Relaxed crystal structures

SrPdPtBi2 (P21/m), relaxed in r2SCAN+rVV10:
{"group": "P2_1/m", "cell": {"a": 5.03, "b": 4.746, "c": 10.549, "beta": 93.39}, "sites": [["Sr", "2e", 0.2345, 0.25, 0.2398], ["Pd", "2e", 0.2623, 0.25, 0.6284], ["Pt", "2e", 0.8287, 0.25, 0.9982], ["Bi", "2e", 0.3138, 0.25, 0.885], ["Bi", "2e", 0.751, 0.25, 0.5059]]}

SrNi2As2 (I4/mmm), relaxed in r2SCAN+rVV10:
{"group": "I4/mmm", "cell": {"a": 4.077, "c": 10.733}, "sites": [["Sr", "2a", 0, 0, 0], ["Ni", "4d", 0, 0.5, 0.25], ["As", "4e", 0, 0, 0.3565]]}

SrNi2As2 (I4/mmm), relaxed in PBEsol:
{"group": "I4/mmm", "cell": {"a": 4.115, "c": 10.111}, "sites": [["Sr", "2a", 0, 0, 0], ["Ni", "4d", 0, 0.5, 0.25], ["As", "4e", 0, 0, 0.362]]}

SrPd2P2 (I4/mmm), relaxed in r2SCAN+rVV10:
{"group": "I4/mmm", "cell": {"a": 4.226, "c": 9.755}, "sites": [["Sr", "2a", 0, 0, 0], ["Pd", "4d", 0, 0.5, 0.25], ["P", "4e", 0, 0, 0.3864]]}

SrSc4Pt5 (P4/mmm), relaxed in r2SCAN+rVV10:
{"group": "P4/mmm", "cell": {"a": 3.319, "c": 16.974}, "sites": [["Sr", "1a", 0, 0, 0], ["Sc", "2g", 0, 0, 0.2149], ["Sc", "2g", 0, 0, 0.4058], ["Pt", "1d", 0.5, 0.5, 0.5], ["Pt", "2h", 0.5, 0.5, 0.1331], ["Pt", "2h", 0.5, 0.5, 0.3159]]}

SrSc4Pt5 (R-3m), relaxed in r2SCAN+rVV10:
{"group": "R-3m", "cell": {"a": 4.574, "c": 32.67}, "sites": [["Sr", "3a", 0, 0, 0], ["Sc", "6c", 0, 0, 0.1955], ["Sc", "6c", 0, 0, 0.4105], ["Pt", "6c", 0, 0, 0.1101], ["Pt", "6c", 0, 0, 0.2753], ["Pt", "3b", 0, 0, 0.5]]}

SrPd2Bi2 (P21/m), relaxed in r2SCAN+rVV10:
{"group": "P2_1/m", "cell": {"a": 4.898, "b": 4.765, "c": 10.77, "beta": 91.87}, "sites": [["Sr", "2e", 0.2387, 0.25, 0.238], ["Pd", "2e", 0.2538, 0.25, 0.6292], ["Pd", "2e", 0.8103, 0.25, 0.0001], ["Bi", "2e", 0.2924, 0.25, 0.8795], ["Bi", "2e", 0.7484, 0.25, 0.5041]]}
